Relaxed structures from a DFT study of Ga on Al's site at the threading mixed (a+c) dislocation in AlN (P63mc)

They can include metastable forms and reference structures, such as a clean host or a free molecule. Learned potentials proposed many of the starting structures, and made any amorphous part.

The defect in the dipole's cell (Al335GaN336), relaxed in r2SCAN:
672
Lattice="18.421 -18.8895 1.8583 18.7425 18.8895 -2.6399 0 0 9.9566" pbc="T T T"
N 22.889 11.658 -1.554
N 16.706 11.741 -1.48
Al 27.487 7.236 -1.409
N 19.826 11.7 -1.435
N 15.325 14.49 -1.394
Al 25.936 9.855 -1.273
N 18.461 14.422 -1.259
N 21.549 14.378 -1.29
Al 24.433 7.21 -1.082
Al 13.498 9.945 -1.149
Al 26.067 4.582 -1.043
Al 15.111 7.204 -0.999
Al 22.872 9.874 -1.006
Al 24.457 12.521 -1.026
N 20.379 17.099 -0.985
N 17.295 17.157 -0.978
Al 18.259 7.214 -0.886
Al 21.366 7.203 -0.913
Al 16.654 9.92 -0.946
Al 19.784 9.897 -0.898
Al 15.138 12.653 -0.943
Al 27.889 2.033 -0.766
Al 16.836 4.515 -0.796
Al 19.959 4.518 -0.767
Al 23.036 4.521 -0.84
Al 18.295 12.602 -0.805
Al 21.401 12.571 -0.831
Al 34.483 0.981 -0.651
Al 31.399 1.25 -0.678
Al 24.847 1.851 -0.667
Al 18.684 1.818 -0.574
Al 21.771 1.819 -0.596
Al 16.95 15.337 -0.613
Al 20.061 15.285 -0.587
Al 29.572 -0.485 -0.514
Al 23.591 -0.879 -0.372
Al 26.661 -0.8 -0.375
N 31.871 4.675 -0.304
Al 18.895 18.011 -0.284
Al 25.457 -3.563 -0.096
Al 9.438 0.451 -0.073
Al 33.413 3.704 -0.097
N 30.347 -4.305 -0.042
N 7.095 4.415 -0.014
Al 28.636 -3.453 0.121
Al 6.547 0.775 0.051
Al 3.488 0.866 0.057
Al 27.192 -6.243 0.196
Al 13.18 -3.685 0.236
N 28.985 4.639 0.331
N 8.838 7.102 0.307
Al 5.429 3.536 0.387
N 10.376 4.27 0.483
N 27.439 7.249 0.47
N 10.41 9.921 0.465
Al 30.353 -6.132 0.551
N 8.715 -4.669 0.629
Al 8.62 3.433 0.602
N 25.896 9.881 0.612
Al 11.768 -6.376 0.708
Al 30.555 3.862 0.731
Al 7.197 6.208 0.703
N 11.967 7.118 0.657
N 7.169 -7.276 0.787
N 26.053 4.56 0.837
N 24.413 7.212 0.805
N 13.522 9.949 0.768
N 32.633 -1.54 0.902
Al 29.019 6.399 0.887
N 15.127 7.194 0.914
N 22.848 9.889 0.886
N 24.409 12.56 0.861
Al 10.256 -9.022 0.975
Al 10.271 -3.881 0.997
N 13.68 4.41 0.967
Al 10.365 6.125 1.046
N 18.269 7.209 1.017
N 21.364 7.201 0.983
Al 27.471 9.006 1.039
N 16.663 9.926 0.961
N 19.777 9.906 1.002
N 15.155 12.677 0.967
Ga 32.182 -3.428 1.076
N 27.936 1.956 1.118
N 16.856 4.494 1.112
N 19.976 4.505 1.133
N 23.045 4.507 1.053
N 18.283 12.622 1.098
N 21.369 12.597 1.065
Al 8.742 -6.418 1.199
N 5.815 -4.576 1.16
N 31.416 1.404 1.218
N 24.874 1.823 1.232
Al 11.94 8.975 1.2
N 34.493 1.039 1.256
N 12.502 1.609 1.331
N 15.609 1.761 1.318
N 18.706 1.799 1.328
N 21.794 1.801 1.305
Al 25.981 6.347 1.309
N 20.011 15.32 1.314
N 16.907 15.361 1.291
N 29.55 -0.522 1.358
Al 27.622 3.747 1.392
Al 13.557 6.258 1.421
Al 24.406 8.986 1.368
Al 13.519 11.788 1.361
N 7.789 -1.971 1.495
N 20.53 -0.909 1.54
N 23.612 -0.901 1.528
N 26.671 -0.836 1.518
Al 12.163 3.437 1.544
Al 22.927 6.306 1.544
Al 15.076 9.024 1.46
Al 22.906 11.653 1.535
N 4.718 -1.837 1.598
N 11.319 -1.334 1.633
N 14.355 -0.998 1.638
N 17.444 -0.921 1.574
Al 34.262 -0.794 1.604
Al 24.616 3.633 1.645
Al 16.714 6.314 1.598
Al 19.839 6.311 1.635
Al 18.22 9.014 1.58
Al 21.33 8.99 1.55
Al 16.69 11.728 1.589
Al 19.824 11.688 1.644
N 18.849 18.051 1.614
N 22.322 -14.388 1.71
N 19.205 -14.339 1.725
Al 7.378 -3.752 1.723
N 22.351 -3.619 1.744
Al 15.324 3.581 1.72
Al 15.267 14.458 1.692
N 19.25 -3.616 1.761
N 25.484 -3.591 1.813
Al 31.31 -0.494 1.753
N 9.412 0.482 1.79
Al 18.453 3.613 1.779
Al 21.551 3.611 1.756
N 33.388 3.787 1.775
Al 18.437 14.394 1.814
Al 21.535 14.356 1.793
Al 18.832 -17.981 1.938
N 16.152 -14.27 1.882
N 20.934 -11.686 1.874
N 24.082 -11.734 1.934
N 22.553 -9.018 1.941
N 20.944 -6.317 1.883
N 24.071 -6.319 1.925
N 16.178 -3.636 1.868
N 6.556 0.815 1.941
Al 23.377 0.918 1.946
Al 26.477 0.998 1.886
Al 29.572 1.391 1.917
N 17.836 -11.645 1.973
N 19.433 -8.991 1.963
N 17.847 -6.309 1.966
Al 4.385 -3.646 1.973
N 28.671 -3.467 2.021
Al 14.13 0.832 2.013
N 3.507 0.895 1.955
Al 17.201 0.896 1.995
Al 20.287 0.905 1.981
Al 33.035 2.007 2.028
N 16.345 -8.98 2.133
N 25.699 -9.024 2.064
N 27.222 -6.256 2.106
N 13.155 -3.761 2.103
Al 17.278 17.121 2.098
Al 20.355 17.071 2.091
Al 20.73 -15.298 2.21
N 14.769 -11.609 2.247
N 14.781 -6.343 2.187
Al 19.023 -1.804 2.215
Al 22.109 -1.8 2.193
Al 25.201 -1.761 2.208
Al 28.296 -1.624 2.209
Al 11.172 0.52 2.177
Al 17.661 -15.259 2.291
Al 15.951 -1.826 2.287
Al 9.484 -1.489 2.331
Al 6.337 -1.021 2.274
Al 3.234 -0.926 2.327
N 5.452 3.571 2.294
Al 22.475 -12.617 2.426
N 13.269 -8.975 2.449
Al 20.821 -4.507 2.385
Al 23.942 -4.496 2.411
Al 12.9 -1.971 2.396
Al 19.375 -12.581 2.451
Al 20.986 -9.902 2.515
Al 19.41 -7.199 2.53
Al 22.512 -7.21 2.502
N 30.409 -6.126 2.475
Al 17.746 -4.507 2.458
N 8.633 3.435 2.492
N 30.415 3.712 2.504
Al 16.319 -12.537 2.641
Al 17.903 -9.879 2.621
Al 24.109 -9.928 2.561
Al 25.653 -7.192 2.609
N 11.717 -6.345 2.587
Al 27.122 -4.408 2.56
Al 8.189 1.591 2.648
N 7.225 6.226 2.613
N 11.727 -11.599 2.667
Al 16.348 -7.203 2.695
Al 14.722 -4.553 2.656
Al 5.106 1.741 2.652
Al 2.023 1.801 2.654
Al 27.249 -9.944 2.756
N 10.145 -3.664 2.768
Al 31.959 4.61 2.81
N 28.958 6.364 2.767
Al 14.842 -9.856 2.88
N 10.206 -8.998 2.856
Al 28.802 -7.115 2.869
N 27.423 8.982 2.923
Al 13.296 -12.487 3.038
Al 13.298 -7.21 3.011
N 32.164 -3.425 3.024
Al 7.099 4.375 3.048
N 10.42 6.125 2.969
N 8.688 -6.365 3.078
Al 11.705 -4.556 3.102
Al 30.431 -4.294 3.085
N 11.974 8.962 3.117
N 25.928 6.314 3.195
Al 11.789 -9.856 3.265
N 27.522 3.673 3.258
N 13.585 6.243 3.331
N 24.369 8.969 3.257
N 13.544 11.793 3.278
Al 10.263 -7.25 3.449
N 12.144 3.448 3.436
Al 29.09 4.621 3.447
N 22.888 6.282 3.439
Al 8.809 7.089 3.368
N 15.094 9.02 3.371
N 21.311 8.984 3.447
N 22.889 11.658 3.425
N 34.224 -0.759 3.494
N 24.552 3.592 3.537
N 16.711 6.3 3.504
N 19.815 6.294 3.535
N 18.218 9.012 3.483
Al 10.381 9.913 3.526
N 16.704 11.745 3.497
N 19.826 11.7 3.543
N 7.279 -3.668 3.59
N 31.294 -0.515 3.622
N 15.302 3.56 3.627
Al 10.422 4.297 3.568
Al 27.486 7.237 3.569
N 15.298 14.507 3.607
Al 8.833 -4.628 3.746
N 18.419 3.587 3.683
N 21.504 3.579 3.655
Al 11.949 7.127 3.717
Al 25.935 9.856 3.705
N 18.46 14.422 3.718
N 21.549 14.378 3.688
N 18.848 -17.947 3.84
N 23.329 0.879 3.847
N 26.429 0.952 3.788
N 29.532 1.331 3.806
Al 13.499 9.945 3.829
Al 7.217 -7.259 3.884
N 4.319 -3.601 3.865
N 14.103 0.797 3.908
N 17.165 0.862 3.895
N 20.243 0.871 3.882
N 33.023 2.054 3.908
Al 26.067 4.582 3.936
Al 24.432 7.211 3.896
Al 32.63 -1.641 3.972
Al 13.657 4.452 4.028
Al 15.112 7.205 3.979
Al 16.653 9.922 4.032
Al 22.872 9.874 3.973
Al 24.457 12.522 3.952
Al 15.136 12.657 4.036
N 20.379 17.099 3.994
N 17.295 17.157 4
N 20.746 -15.27 4.113
N 18.983 -1.837 4.114
N 22.071 -1.834 4.094
N 25.169 -1.8 4.11
N 28.257 -1.685 4.105
N 11.154 0.551 4.053
Al 23.036 4.521 4.138
Al 18.259 7.215 4.092
Al 21.366 7.203 4.066
Al 19.784 9.897 4.08
Al 21.4 12.571 4.147
N 17.667 -15.225 4.186
N 15.91 -1.865 4.183
N 9.426 -1.384 4.233
N 6.279 -0.967 4.177
N 3.179 -0.881 4.228
Al 27.888 2.034 4.214
Al 16.836 4.515 4.182
Al 19.959 4.518 4.211
Al 18.295 12.603 4.174
N 19.374 -12.56 4.347
N 22.488 -12.594 4.328
Al 5.828 -4.599 4.257
N 20.792 -4.529 4.285
N 23.926 -4.518 4.318
N 12.881 -2.025 4.276
Al 34.485 0.986 4.328
Al 31.4 1.255 4.305
Al 24.847 1.851 4.311
N 20.981 -9.893 4.415
N 19.385 -7.207 4.426
N 22.504 -7.217 4.406
N 17.704 -4.534 4.352
Al 12.504 1.674 4.401
Al 15.593 1.791 4.392
Al 18.684 1.818 4.404
Al 21.771 1.819 4.382
Al 16.949 15.337 4.364
Al 20.06 15.285 4.391
N 16.304 -12.511 4.527
N 17.882 -9.871 4.513
N 24.12 -9.923 4.469
N 25.662 -7.205 4.522
N 14.661 -4.588 4.54
N 27.119 -4.443 4.477
Al 29.573 -0.483 4.463
N 8.138 1.654 4.539
Al 17.365 -17.036 4.567
N 16.306 -7.215 4.584
Al 7.737 -2.045 4.593
Al 20.51 -0.891 4.617
Al 23.592 -0.879 4.607
Al 26.663 -0.801 4.602
N 1.979 1.843 4.553
N 5.065 1.788 4.552
N 27.276 -9.955 4.673
Al 4.688 -1.87 4.675
Al 11.29 -1.215 4.728
Al 14.341 -0.955 4.713
Al 17.427 -0.896 4.651
N 31.873 4.679 4.675
Al 18.893 18.01 4.695
Al 19.244 -14.372 4.807
Al 22.344 -14.417 4.784
N 14.804 -9.861 4.766
N 28.833 -7.137 4.787
Al 19.237 -3.598 4.84
Al 22.331 -3.6 4.818
N 13.253 -12.499 4.916
N 13.242 -7.236 4.895
Al 25.46 -3.563 4.882
Al 9.438 0.451 4.905
Al 33.414 3.707 4.883
Al 16.212 -14.309 4.975
Al 20.949 -11.698 4.952
Al 24.077 -11.747 5.003
Al 19.445 -8.989 5.044
Al 22.548 -9.016 5.015
Al 17.853 -6.296 5.049
Al 20.937 -6.304 4.961
Al 24.053 -6.304 4.998
N 11.621 -4.636 4.971
N 30.376 -4.29 4.974
Al 16.178 -3.61 4.953
Al 6.547 0.775 5.029
Al 3.489 0.866 5.035
N 7.095 4.414 4.964
Al 17.872 -11.658 5.059
N 11.742 -9.878 5.147
Al 25.678 -9.024 5.131
Al 28.646 -3.457 5.106
Al 16.373 -8.978 5.222
Al 27.194 -6.243 5.174
Al 13.18 -3.685 5.214
Al 14.825 -11.629 5.34
N 10.205 -7.28 5.329
Al 14.803 -6.322 5.281
N 28.98 4.644 5.308
N 8.838 7.101 5.286
Al 5.429 3.536 5.365
N 27.438 7.251 5.449
N 10.409 9.919 5.443
Al 13.313 -8.986 5.544
Al 30.356 -6.131 5.531
N 10.376 4.27 5.461
N 8.715 -4.669 5.608
Al 8.62 3.433 5.581
N 11.967 7.117 5.636
N 25.896 9.881 5.59
Al 11.768 -6.375 5.687
Al 30.551 3.876 5.706
Al 7.197 6.208 5.682
N 13.521 9.947 5.746
Al 11.787 -11.625 5.766
N 7.169 -7.276 5.765
N 26.053 4.56 5.816
N 24.413 7.212 5.783
N 24.409 12.56 5.84
N 32.628 -1.582 5.877
N 13.68 4.41 5.945
Al 29.017 6.402 5.866
N 15.127 7.193 5.892
N 16.663 9.925 5.939
N 22.848 9.889 5.865
N 15.154 12.669 5.943
Al 10.256 -9.022 5.953
Al 10.271 -3.881 5.975
N 23.045 4.507 6.031
Al 10.364 6.124 6.024
N 18.269 7.208 5.996
N 21.364 7.201 5.961
Al 27.47 9.007 6.017
N 19.777 9.906 5.98
N 21.369 12.597 6.043
N 5.814 -4.576 6.138
Al 32.229 -3.406 6.07
N 27.938 1.956 6.097
N 16.856 4.494 6.09
N 19.976 4.505 6.111
N 18.283 12.621 6.077
Al 8.742 -6.418 6.178
N 34.494 1.034 6.234
N 31.423 1.387 6.201
N 24.874 1.823 6.21
Al 11.939 8.974 6.179
N 29.551 -0.527 6.334
N 12.502 1.609 6.309
N 15.609 1.76 6.296
N 18.706 1.799 6.307
N 21.794 1.801 6.283
Al 25.981 6.348 6.287
Al 24.406 8.986 6.346
Al 13.517 11.785 6.339
N 20.011 15.319 6.292
N 16.908 15.36 6.265
Al 27.622 3.747 6.372
Al 13.557 6.258 6.399
Al 15.076 9.023 6.438
N 17.323 -16.994 6.465
N 7.789 -1.971 6.473
N 20.53 -0.909 6.518
N 23.612 -0.901 6.506
N 26.671 -0.836 6.496
Al 12.163 3.437 6.522
Al 22.927 6.306 6.523
Al 21.33 8.99 6.529
Al 22.906 11.653 6.513
N 4.717 -1.837 6.576
N 11.319 -1.334 6.611
N 14.355 -0.998 6.616
N 17.444 -0.921 6.552
Al 34.255 -0.8 6.575
Al 24.616 3.633 6.623
Al 16.715 6.314 6.577
Al 19.839 6.311 6.613
Al 18.22 9.013 6.558
Al 16.69 11.726 6.568
Al 19.824 11.688 6.622
N 18.847 18.05 6.592
N 22.322 -14.388 6.688
N 19.205 -14.339 6.703
Al 7.377 -3.752 6.702
N 19.25 -3.616 6.74
N 22.351 -3.619 6.722
Al 31.312 -0.51 6.728
Al 15.324 3.581 6.698
Al 21.551 3.611 6.735
Al 15.26 14.456 6.651
N 16.178 -3.636 6.847
N 25.484 -3.591 6.79
N 9.412 0.482 6.768
Al 18.453 3.612 6.757
N 33.389 3.784 6.753
Al 18.435 14.394 6.792
Al 21.535 14.356 6.771
Al 18.833 -17.98 6.917
N 16.152 -14.269 6.861
N 20.934 -11.686 6.852
N 24.082 -11.735 6.912
N 19.433 -8.991 6.941
N 22.553 -9.018 6.919
N 17.847 -6.309 6.944
N 20.944 -6.317 6.862
N 24.071 -6.32 6.903
N 6.556 0.815 6.919
N 3.507 0.895 6.934
Al 23.378 0.918 6.924
Al 26.477 0.998 6.864
Al 29.577 1.387 6.893
N 17.837 -11.644 6.951
N 25.698 -9.025 7.042
Al 4.385 -3.646 6.951
N 28.668 -3.47 7.004
Al 14.13 0.832 6.991
Al 17.201 0.896 6.973
Al 20.287 0.905 6.959
Al 33.036 2.003 7.005
N 16.345 -8.98 7.111
N 27.221 -6.258 7.084
N 13.155 -3.761 7.081
Al 17.275 17.119 7.073
Al 20.354 17.071 7.069
Al 20.73 -15.298 7.189
N 14.77 -11.608 7.225
N 14.781 -6.343 7.165
Al 19.023 -1.804 7.193
Al 22.108 -1.8 7.171
Al 25.2 -1.761 7.186
Al 28.294 -1.624 7.188
Al 11.172 0.52 7.156
Al 17.662 -15.258 7.27
Al 15.951 -1.826 7.265
Al 9.484 -1.488 7.309
Al 6.337 -1.021 7.253
Al 3.233 -0.926 7.306
N 5.451 3.571 7.272
Al 19.375 -12.581 7.429
Al 22.475 -12.617 7.404
N 13.269 -8.974 7.428
N 30.405 -6.138 7.45
Al 17.746 -4.507 7.437
Al 20.821 -4.507 7.363
Al 23.941 -4.496 7.389
Al 12.9 -1.971 7.374
Al 20.986 -9.902 7.494
Al 24.108 -9.929 7.539
Al 19.41 -7.199 7.508
Al 22.512 -7.21 7.48
Al 27.117 -4.41 7.539
N 8.633 3.435 7.47
N 30.416 3.708 7.476
Al 16.32 -12.536 7.619
N 11.727 -11.598 7.646
Al 17.903 -9.879 7.599
Al 25.652 -7.193 7.587
N 11.717 -6.345 7.566
Al 14.722 -4.553 7.634
Al 8.189 1.591 7.626
Al 5.106 1.741 7.631
Al 2.023 1.801 7.632
N 7.225 6.226 7.591
Al 27.248 -9.945 7.734
Al 16.348 -7.203 7.674
N 10.145 -3.664 7.746
N 28.959 6.362 7.746
N 10.206 -8.997 7.834
Al 28.8 -7.119 7.847
Al 31.96 4.606 7.787
Al 14.842 -9.855 7.859
N 32.163 -3.436 7.947
N 10.42 6.125 7.947
N 27.424 8.981 7.901
Al 13.297 -12.483 8.017
Al 13.298 -7.21 7.989
Al 30.415 -4.296 8.027
Al 7.099 4.375 8.026
N 8.688 -6.364 8.057
Al 11.705 -4.556 8.081
N 11.974 8.962 8.096
Al 11.789 -9.855 8.244
N 27.524 3.673 8.237
N 25.928 6.314 8.173
N 24.369 8.969 8.235
N 13.585 6.243 8.309
Al 8.809 7.089 8.346
N 15.093 9.02 8.349
N 13.543 11.794 8.257
Al 10.263 -7.25 8.427
N 12.144 3.448 8.414
Al 29.093 4.618 8.426
N 22.888 6.282 8.417
N 21.311 8.984 8.425
N 34.218 -0.766 8.466
N 24.552 3.592 8.515
Al 10.422 4.297 8.547
N 16.711 6.3 8.482
N 19.815 6.294 8.513
N 18.219 9.011 8.461
Al 10.381 9.912 8.505
N 7.279 -3.668 8.568
N 31.29 -0.526 8.597
N 15.302 3.56 8.605
N 21.504 3.579 8.634
Al 8.833 -4.627 8.725
N 18.419 3.587 8.661
Al 11.949 7.127 8.696
N 18.848 -17.948 8.818
N 4.318 -3.601 8.843
N 23.329 0.879 8.826
N 26.429 0.952 8.766
N 29.532 1.327 8.782
Al 7.217 -7.259 8.862
N 14.103 0.797 8.886
N 17.165 0.862 8.873
N 20.243 0.871 8.86
N 33.023 2.05 8.885
Al 32.627 -1.65 8.956
N 11.154 0.551 9.031
Al 13.657 4.452 9.006
N 20.746 -15.27 9.091
N 18.982 -1.837 9.093
N 22.07 -1.834 9.072
N 25.167 -1.8 9.088
N 28.254 -1.684 9.084
N 17.667 -15.227 9.165
Al 5.828 -4.599 9.235
N 15.91 -1.865 9.161
N 9.426 -1.383 9.212
N 6.279 -0.967 9.155
N 3.179 -0.881 9.206
N 19.374 -12.561 9.326
N 22.488 -12.594 9.307
N 17.703 -4.535 9.331
N 20.792 -4.529 9.264
N 23.924 -4.518 9.296
N 12.881 -2.025 9.254
N 20.981 -9.894 9.394
N 24.119 -9.923 9.447
N 19.385 -7.207 9.404
N 22.503 -7.217 9.384
Al 12.503 1.674 9.379
Al 15.592 1.791 9.37
Al 17.364 -17.038 9.546
N 16.303 -12.512 9.505
N 17.882 -9.871 9.491
N 25.661 -7.205 9.501
N 14.661 -4.588 9.518
N 27.112 -4.444 9.455
N 8.138 1.654 9.517
N 1.978 1.843 9.531
N 5.065 1.788 9.53
N 16.306 -7.216 9.563
Al 7.737 -2.045 9.572
Al 17.427 -0.896 9.629
Al 20.509 -0.891 9.595
N 27.276 -9.955 9.651
N 14.804 -9.861 9.745
Al 4.688 -1.87 9.653
Al 11.29 -1.215 9.706
Al 14.341 -0.955 9.692
Al 19.244 -14.372 9.785
Al 22.344 -14.417 9.762
N 28.831 -7.139 9.766
Al 19.237 -3.598 9.818
Al 22.331 -3.6 9.796
N 13.253 -12.501 9.895
Al 20.949 -11.698 9.931
N 13.242 -7.237 9.874
Al 20.937 -6.304 9.939
N 11.621 -4.636 9.949
Al 16.177 -3.61 9.931
Al 16.212 -14.31 9.953
Al 17.872 -11.659 10.038
Al 24.077 -11.747 9.981
Al 19.445 -8.989 10.022
Al 22.548 -9.016 9.993
Al 17.853 -6.296 10.028
Al 24.053 -6.304 9.976
N 11.742 -9.878 10.125
Al 25.678 -9.024 10.11
Al 16.373 -8.978 10.2
Al 14.825 -11.63 10.319
N 10.205 -7.28 10.307
Al 14.802 -6.322 10.26
Al 13.313 -8.986 10.522
Al 11.788 -11.626 10.745
N 17.321 -16.997 11.443
